Relaxed point defects in Ti2N (I41/amd)

Each is one defect in a periodic cell, named by the atoms that it adds and removes. Nearby atoms may have rearranged, and its site needn't be the most stable one. Unless it was free, the lattice is the bulk crystal's, which may come from another functional.

Mo in place of one Ti atom (MoN24Ti47), relaxed in r2SCAN:
72
Lattice="6.1914 6.1914 4.4282 6.1914 -6.1914 -4.4282 -4.1276 4.1276 -8.8564" pbc="T T T"
Mo 2.068 -1.032 -12.322
Ti 2.064 1.035 -10.12
N -0.001 1.039 -9.969
N 4.129 1.038 -9.969
Ti 4.095 -1.032 -9.807
Ti 4.117 -3.096 -7.922
Ti -0.019 1.032 -7.919
Ti 4.152 1.031 -7.916
Ti 0.079 5.16 -7.916
Ti 4.046 5.162 -7.917
N 4.126 -1.034 -7.753
N 4.126 3.096 -7.751
N 8.255 3.042 -7.739
N 0.001 3.096 -7.75
Ti 6.189 -1.053 -7.586
Ti 2.065 -1.014 -7.58
Ti -2.064 3.146 -7.589
Ti 2.064 3.051 -7.579
Ti 6.193 3.155 -7.591
Ti 4.129 -1.038 -5.705
Ti -0.004 3.104 -5.702
Ti 4.131 3.11 -5.703
Ti 8.256 3.093 -5.699
Ti -0.001 7.211 -5.7
Ti 4.128 7.211 -5.7
N 2.066 -1.03 -5.533
N 6.191 -1.047 -5.534
N -2.065 3.09 -5.543
N 2.063 3.09 -5.535
N 6.194 3.094 -5.546
N 2.064 7.237 -5.526
Ti 2.069 1.03 -5.363
Ti 6.185 1.028 -5.382
Ti 2.061 5.158 -5.375
Ti 6.225 5.162 -5.38
Ti 6.19 -3.109 -5.349
Ti 2.093 -1.033 -3.482
Ti 6.186 -1.019 -3.489
Ti 2.06 3.092 -3.49
Ti 6.207 3.101 -3.498
Ti 2.059 7.206 -3.483
N 6.191 -3.045 -3.309
N 2.062 1.03 -3.311
N 6.191 1.04 -3.335
N 10.321 1.032 -3.315
N 2.063 5.149 -3.323
N 6.193 5.162 -3.323
Ti 4.128 -3.151 -3.158
Ti 8.254 -3.147 -3.158
Ti -0.001 1.019 -3.159
Ti 8.258 1.037 -3.157
Ti 4.126 1.05 -3.156
Ti 4.129 5.147 -3.158
Ti 2.082 1.035 -1.256
Ti 6.192 1.036 -1.291
Ti 10.301 1.035 -1.258
Ti 2.061 5.151 -1.274
Ti 6.193 5.163 -1.271
N 0 1.031 -1.138
N 4.146 1.037 -1.108
N 8.238 1.036 -1.109
N 4.126 5.156 -1.109
Ti 4.13 -1.027 -0.944
Ti 8.253 -1.028 -0.943
Ti 4.137 3.098 -0.934
Ti 8.246 3.1 -0.938
Ti 4.128 7.217 -0.942
Ti 4.104 5.159 0.943
N 4.129 3.096 1.112
N 8.253 3.096 1.11
Ti 6.191 3.147 1.283
Ti 6.191 5.17 3.51
